Ta9Mo (C2/m)

Ta9Mo was modelled from V9Mo (C2/m; itself a constructed crystal) by replacing V by Ta.

We optimised the atoms and lattice with plane-wave r2SCAN in our DFT code, keeping the symmetry. For comparison we relaxed it with the hybrid HSE06 (our DFT code), PBEsol (our DFT code) and the machine-learned potential MACE-MPA-0.

Computing times, on virtual CPUs of a shared AMD EPYC server
Method | k-points | One run
r2SCAN (our DFT code) | 9×9×7 | 2.3 min on 2 CPUs
r2SCAN (VASP) | 9×9×7 | not given
PBEsol (our DFT code) | 9×9×7 | 77 s on 2 CPUs
HSE06 (our DFT code) | 9×9×7 | 96 s on 16 CPUs
MACE-MPA-0 | n/a | under 1 s on 1 CPU
One run is the wall time to compute the 10-atom cell from scratch, at fixed geometry with those k-points, plus any analysis of its bands, orbitals and charges, which differs between methods.

HSE06 tends to make a metal's bands too wide and its moments too large, so a GGA is often nearer to measurement. The density of states is a broadened average over interpolated bands, and can be 20% or more from the value at the Fermi level itself.

The crystal is monoclinic (C2/m). Its primitive cell in fractional coordinates:
a, b, c = 7.165, 7.165, 5.688 Å; α, β, γ = 97.42°, 97.42°, 37.87°
Ta 0 0 0
Ta 0.1976 0.1976 0.4023
Ta 0.8024 0.8024 0.5977
Ta 0.2005 0.2005 0.9031
Ta 0.7995 0.7995 0.0969
Ta 0.3987 0.3987 0.8084
Ta 0.6013 0.6013 0.1916
Ta 0.4026 0.4026 0.309
Ta 0.5974 0.5974 0.691
Mo 0 0 0.5

Formation energy (eV/atom): r2SCAN gives −0.028, HSE06 gives −0.038, PBEsol gives −0.028, MACE-MPA-0 gives −0.031
Volume per atom (Å³): r2SCAN gives 17.75, HSE06 gives 17.80, PBEsol gives 17.38, MACE-MPA-0 gives 17.96
Bulk modulus (GPa): MACE-MPA-0 gives 215
Density of states within 0.4 eV of E_F (states/eV per atom): r2SCAN gives 1.16, HSE06 gives 0.98, PBEsol gives 1.19

It has no band gap in r2SCAN, and the states at the Fermi level are mainly Ta d. It has none in HSE06 either.

At 0 K, MACE-MPA-0 finds no imaginary vibration in a supercell of 80 atoms.